Relaxed structures from a DFT study of a free-standing (101) film of 8 cation layers cut from polar orthorhombic (Pca21) ZrO2; polar axis c, with 3 × (O added as a peroxide) on each face per 37 Å² cell

They can include metastable forms, forms that only their symmetry keeps from distorting, and reference structures, such as a clean host or a free molecule. Many lattices were held, and may come from another functional. Learned potentials proposed many of the starting structures, and made any amorphous part.

A film (38 O and 16 Zr atoms), relaxed in r2SCAN+rVV10:
54
Lattice="5.0622 0 0 0 7.3253 0 0 0 30.3" pbc="T T F"
O 1.104 5.867 6.999
O 4.337 1.474 7.818
O 2.257 5.92 7.926
O 4.345 2.928 7.995
O 1.73 2.108 8.532
Zr 1.133 4.151 8.524
Zr 0.86 0.164 8.551
O 4.977 5.631 9.167
Zr 3.38 2.11 9.8
O 2.552 4.196 10.003
O 2.232 0.101 10.178
O 4.808 0.621 10.247
O 0.106 3.288 10.453
Zr 3.679 6.012 10.641
O 4.751 4.294 11.421
O 2.614 2.088 11.785
Zr 1.282 0.4 12.177
O 2.31 5.648 12.286
O 4.651 6.602 12.325
Zr 1.433 3.723 12.382
O 0.296 2.014 12.969
O 2.36 0.297 13.926
O 0.332 4.558 14.03
Zr 3.728 5.711 14.031
O 2.715 3.648 14.094
Zr 3.788 1.822 14.335
O 4.772 0.032 14.832
O 2.682 5.693 15.79
O 4.812 2.583 15.901
Zr 1.359 3.839 15.877
O 2.41 1.772 16.054
Zr 1.337 7.285 16.086
O 0.299 5.438 16.665
O 2.505 3.797 17.555
O 0.199 0.586 17.658
Zr 3.708 1.952 17.851
O 2.677 7.254 17.915
Zr 3.729 5.394 17.975
O 4.823 3.576 18.461
Zr 1.243 0.01 19.497
O 2.417 2.028 19.519
O 2.285 5.341 19.617
O 4.771 5.96 19.762
Zr 1.13 3.634 19.963
O 4.934 1.465 20.079
O 4.184 3.715 20.985
O 2.281 0.071 21.233
Zr 3.521 1.713 21.484
Zr 3.496 5.674 21.55
O 1.643 2.913 21.884
O 1.623 4.381 21.897
O 4.61 0.011 22.287
O 4.127 3.6 22.458
O 3.764 6.663 23.301

A film (38 O and 16 Zr atoms), relaxed in r2SCAN+rVV10:
54
Lattice="5.0622 0 0 0 7.3253 0 0 0 30.3" pbc="T T F"
O 1.115 5.864 6.987
O 4.345 1.471 7.804
O 2.265 5.917 7.916
O 4.353 2.926 7.981
Zr 0.867 0.16 8.541
O 1.738 2.104 8.52
Zr 1.141 4.147 8.512
O 4.982 5.626 9.151
Zr 3.388 2.106 9.786
O 2.557 4.194 9.996
O 2.237 0.094 10.17
O 4.812 0.615 10.234
O 0.115 3.282 10.437
Zr 3.689 6.008 10.628
O 4.765 4.29 11.405
O 2.62 2.087 11.766
Zr 1.296 0.399 12.173
O 2.326 5.645 12.283
O 4.67 6.59 12.309
Zr 1.447 3.72 12.364
O 0.305 2.012 12.956
O 2.383 0.308 13.914
O 0.343 4.54 14.014
Zr 3.748 5.709 14.016
O 2.732 3.644 14.087
Zr 3.812 1.822 14.34
O 4.8 0.026 14.801
O 2.695 5.718 15.776
O 4.851 2.552 15.91
Zr 1.38 3.83 15.853
O 2.43 1.768 16.059
Zr 1.343 7.297 16.077
O 0.299 5.419 16.616
O 2.54 3.828 17.519
O 0.133 0.504 17.642
Zr 3.717 1.965 17.886
Zr 3.749 5.437 17.919
O 2.632 7.25 17.918
O 4.828 3.613 18.443
Zr 1.22 0.064 19.496
O 2.337 2.024 19.452
O 2.289 5.335 19.606
O 4.76 5.967 19.784
Zr 1.111 3.61 19.946
O 4.868 1.491 19.997
O 4.171 3.69 20.981
O 2.275 0.068 21.244
Zr 3.416 5.639 21.415
Zr 3.581 1.686 21.616
O 1.644 2.906 21.887
O 1.62 4.377 21.869
O 4.621 7.202 22.245
O 4.114 3.825 22.453
O 3.975 0.674 23.313

A film (38 O and 16 Zr atoms), relaxed in r2SCAN+rVV10:
54
Lattice="5.0622 0 0 0 7.3253 0 0 0 30.1" pbc="T T F"
O 1.736 6.183 7.009
O 4.569 3.936 7.368
O 1.746 2.36 7.666
O 2.791 6.081 8.049
O 2.982 1.792 8.24
Zr 1.285 4.456 8.232
Zr 1.456 0.393 8.587
O 4.473 3.838 8.836
O 0.381 6.103 9.268
O 0.4 1.35 10.048
O 2.203 3.979 10.063
O 2.707 0.202 10.268
Zr 3.706 2.292 10.266
Zr 3.742 5.611 10.375
O 4.6 3.952 11.198
O 4.706 6.554 11.935
Zr 1.337 0.331 12.005
O 2.66 2.129 11.989
O 2.346 5.62 12.099
Zr 1.32 3.762 12.26
O 0.254 1.961 12.753
O 2.35 0.252 13.776
O 0.295 4.594 13.841
Zr 3.69 5.756 13.823
O 2.667 3.718 13.994
Zr 3.729 1.861 14.118
O 4.778 0.047 14.564
O 2.695 5.732 15.623
O 4.806 2.602 15.677
Zr 1.341 3.866 15.723
O 2.401 1.789 15.862
Zr 1.317 7.308 15.881
O 0.294 5.486 16.471
O 0.182 0.614 17.449
O 2.491 3.821 17.384
Zr 3.703 1.977 17.648
O 2.662 7.292 17.723
Zr 3.713 5.437 17.77
O 4.829 3.609 18.23
Zr 1.234 0.046 19.298
O 2.406 2.055 19.317
O 2.277 5.382 19.414
O 4.762 5.993 19.553
Zr 1.127 3.669 19.743
O 4.917 1.502 19.86
O 4.175 3.749 20.763
O 2.269 0.105 21.035
Zr 3.509 1.749 21.272
Zr 3.491 5.706 21.341
O 1.631 2.948 21.668
O 1.611 4.416 21.68
O 4.602 0.049 22.073
O 4.116 3.642 22.237
O 3.769 6.693 23.091

A film (38 O and 16 Zr atoms), relaxed in r2SCAN+rVV10:
54
Lattice="5.0622 0 0 0 7.3253 0 0 0 30.2" pbc="T T F"
O 1.605 5.143 6.993
O 1.696 2.022 7.84
O 2.226 5.933 8.082
O 4.259 1.45 8.398
O 4.276 2.92 8.394
Zr 1.147 4.135 8.68
Zr 0.998 0.193 8.848
O 4.914 5.767 8.994
O 1.745 2.145 9.313
Zr 3.761 2.193 10.344
O 2.429 4.307 10.337
O 2.36 7.243 10.459
O 4.942 0.479 10.643
Zr 3.848 5.773 10.732
O 4.978 3.794 10.786
O 2.581 2.199 12.013
O 0.153 5.878 12.271
Zr 1.323 0.3 12.363
Zr 1.327 3.891 12.353
O 2.659 5.583 12.581
O 0.19 1.982 12.7
O 2.63 0.435 13.981
O 0.079 4.076 14.055
Zr 3.905 2.057 14.235
Zr 3.928 5.712 14.213
O 2.584 3.652 14.287
O 0.09 0.047 14.385
O 2.625 5.846 15.818
O 0.048 2.242 15.916
Zr 1.395 0.175 15.99
Zr 1.374 3.83 15.965
O 2.605 1.815 16.145
O 0.102 5.455 16.221
O 2.717 3.91 17.502
O 0.121 0.308 17.619
Zr 3.854 2.004 17.849
Zr 3.852 5.595 17.837
O 2.678 0.015 17.932
O 0.044 3.694 18.19
O 2.442 2.101 19.416
Zr 1.312 0.121 19.47
O 2.411 5.414 19.559
O 4.891 5.975 19.744
O 4.953 1.586 19.862
Zr 1.226 3.705 19.857
O 4.273 3.75 20.89
O 2.38 0.127 21.207
Zr 3.526 5.701 21.354
Zr 3.674 1.761 21.52
O 1.742 2.976 21.805
O 1.722 4.447 21.806
O 4.754 7.288 22.118
O 4.224 3.871 22.362
O 4.128 0.749 23.207
